Relaxed surfaces of Mn2CuWN4 (I-4)

Miller indices refer to the conventional cell with roughly a = 4.6 Å, c = 9.2 Å. A slab's termination, or an adsorbate's site, needn't be the most stable one. Unless it was free, the lattice is the bulk crystal's, which may come from another functional.

A (112) slab (4 Cu, 8 Mn, 16 N and 4 W atoms, net moment 5.6 μB), relaxed in r2SCAN with the first 16 atoms held:
32
Lattice="5.5809 0 0 0 6.4944 0 0 0 23.4229" pbc="T T F"
N 0.007 3.29 10.011
N 2.821 1.526 10.096
N 2.772 4.969 10.165
N 5.474 6.452 10.17
W 3.692 0 10.771
Cu 0.901 1.624 10.771
Mn 3.692 3.247 10.771
Mn 0.901 4.871 10.771
N 3.699 0.043 12.652
N 0.932 4.773 12.737
N 0.883 1.722 12.806
N 3.585 3.205 12.811
Mn 1.802 0 13.412
Mn 4.593 1.624 13.412
W 1.802 3.247 13.412
Cu 4.593 4.871 13.412
N 4.829 4.701 7.556
N 4.527 1.664 7.71
N 1.911 3.046 7.732
N 2.105 0.165 7.765
W 0.04 3.184 8.131
Cu 2.872 4.848 8.119
Mn 0.046 6.454 8.087
Mn 2.803 1.566 8.192
N 1.727 3.27 15.312
N 4.605 1.521 15.543
Cu 2.667 1.569 15.631
N 1.691 6.365 15.568
W 5.423 6.352 15.687
Mn 5.344 3.337 15.847
Mn 2.814 4.782 15.952
N 4.62 4.997 16.654

A (123) slab (7 Cu, 14 Mn, 28 N and 7 W atoms, net moment 8 μB), relaxed in r2SCAN with the first 21 atoms held:
56
Lattice="5.5809 0 0 -1.8894 10.0933 0 0 0 26.4111" pbc="T T F"
N -0.094 1.54 11.088
W -0.087 8.341 11.193
N 0.832 9.972 11.379
Cu 2.703 6.774 11.618
N 3.711 8.54 11.762
Mn -0.087 5.207 12.043
N 0.783 7.045 12.244
Mn 2.703 3.64 12.468
N 3.597 5.365 12.788
W -0.087 2.073 12.893
N 0.832 3.704 13.078
Cu 2.703 0.506 13.318
N 3.711 2.271 13.461
Mn 3.604 9.032 13.742
N 0.783 0.777 13.943
Mn 0.814 7.465 14.167
N 1.708 9.19 14.487
W 3.604 5.898 14.592
N -1.057 7.529 14.777
Cu 0.814 4.331 15.017
N 1.822 6.096 15.161
Mn 0.952 2.198 7.614
N 1.702 3.791 7.729
N 4.76 2.297 7.816
N 2.028 0.776 8.091
W 3.869 0.717 8.213
Cu -1.061 9.493 8.465
N 2.695 9.147 8.61
Mn 1.719 7.462 8.88
Mn -0.892 6.064 9.273
N -0.15 7.896 9.333
W 1.771 4.401 9.47
N 2.772 6.005 9.584
Cu 4.556 2.803 9.785
N -0.003 4.552 10.097
Mn 1.791 1.331 10.301
N 2.669 3.14 10.544
Mn 2.69 9.938 10.702
Mn 3.597 2.743 15.447
N 4.475 4.613 15.713
Mn 0.825 1.198 15.901
N 1.71 2.96 16.214
W 1.712 9.691 16.316
N 4.526 1.246 16.532
Cu -1.141 8.035 16.75
N -0.109 9.784 16.897
Mn 1.674 6.638 17.136
N 2.556 8.398 17.265
Mn 4.487 5.119 17.514
N -0.307 6.539 17.622
W 1.662 3.602 17.988
N 2.747 5.161 18.015
Cu 4.264 2.268 18.178
N -0.178 3.837 18.376
Mn 1.81 0.66 18.543
N 2.49 2.344 19.058

A (213) slab (7 Cu, 14 Mn, 28 N and 7 W atoms, net moment 4.5 μB), relaxed in r2SCAN with the first 21 atoms held:
56
Lattice="5.5809 0 0 1.8894 10.0933 0 0 0 26.5078" pbc="T T F"
Cu 0.901 0.876 11.066
N 2.772 4.263 11.357
Mn 3.692 2.443 11.491
N 5.474 5.693 11.75
Mn 0.901 4.01 11.916
N 2.821 7.226 12.089
W 3.692 5.577 12.341
N 5.588 8.951 12.468
Cu 6.482 7.144 12.765
N 0.883 0.438 13.056
Mn 3.692 8.711 13.19
N 3.585 1.868 13.449
Mn 4.593 0.185 13.615
N 0.932 3.401 13.788
W 1.802 1.752 14.04
N 3.699 5.126 14.167
Cu 4.593 3.319 14.465
N 6.463 6.706 14.756
Mn 1.802 4.886 14.89
N 3.585 8.136 15.148
Mn 4.593 6.453 15.314
N 1.916 0.47 7.567
N 4.529 1.884 8.115
Mn 0.071 0.228 8.253
Cu 4.345 8.977 8.274
Mn 2.747 1.593 8.539
N 1.811 3.133 8.498
N 4.747 4.887 8.942
W 5.567 3.196 8.993
Cu 2.768 4.697 9.351
N 1.618 6.289 9.366
N 4.769 7.847 9.694
Mn 5.647 6.173 9.87
N 7.325 9.484 10.058
Mn 2.745 7.738 10.171
N 2.821 0.961 10.318
W 5.569 9.36 10.645
N 5.578 2.664 10.785
N 6.508 9.636 15.482
W 1.801 8.001 15.737
N 1.723 1.34 15.881
Cu 4.597 9.626 16.258
N 4.358 2.75 16.533
Mn 5.438 0.992 16.692
N 1.655 4.144 16.896
W 5.372 4.279 16.916
Mn 2.588 2.478 17.146
Cu 2.665 5.709 17.436
N 4.594 5.863 17.444
N 1.725 7.476 17.57
Mn 5.366 7.53 18.185
N 5.231 0.231 18.581
Mn 2.679 8.799 18.652
W 3.41 0.246 18.777
N 2.644 1.925 18.813
N 4.439 8.815 19.414

A (110) slab (4 Cu, 8 Mn, 16 N and 4 W atoms, net moment 1.9 μB), relaxed in r2SCAN with the first 16 atoms held:
32
Lattice="5.5809 0 0 -1.8021 5.2819 0 0 0 26.2458" pbc="T T F"
N 1.882 4.522 10.617
Mn 0 0 10.66
N 0.107 2.04 10.702
W 1.889 2.641 10.66
N 2.809 2.035 12.185
Cu 2.79 0 12.283
Mn -0.901 2.641 12.283
N -0.932 4.607 12.381
W 0 0 13.907
N -0.007 1.881 13.864
Mn 1.889 2.641 13.907
N 1.996 4.681 13.95
N -0.883 4.676 15.433
Mn 2.79 0 15.531
Cu -0.901 2.641 15.531
N 2.759 1.966 15.629
N 0.252 1.845 7.271
N 2.107 4.597 7.327
Mn 1.81 2.775 7.581
W 5.491 0.127 7.818
Cu 4.724 2.493 8.878
N -0.749 4.53 8.992
Mn 1.075 5.271 8.963
N 2.732 2.014 9.072
N 1.947 4.498 17.107
N 0.125 1.991 17.227
W 1.927 2.629 17.18
Mn -1.734 5.209 17.205
Cu 2.619 0.127 18.486
Mn 4.628 2.71 18.561
N 2.92 2.018 18.654
N -0.721 4.354 18.744
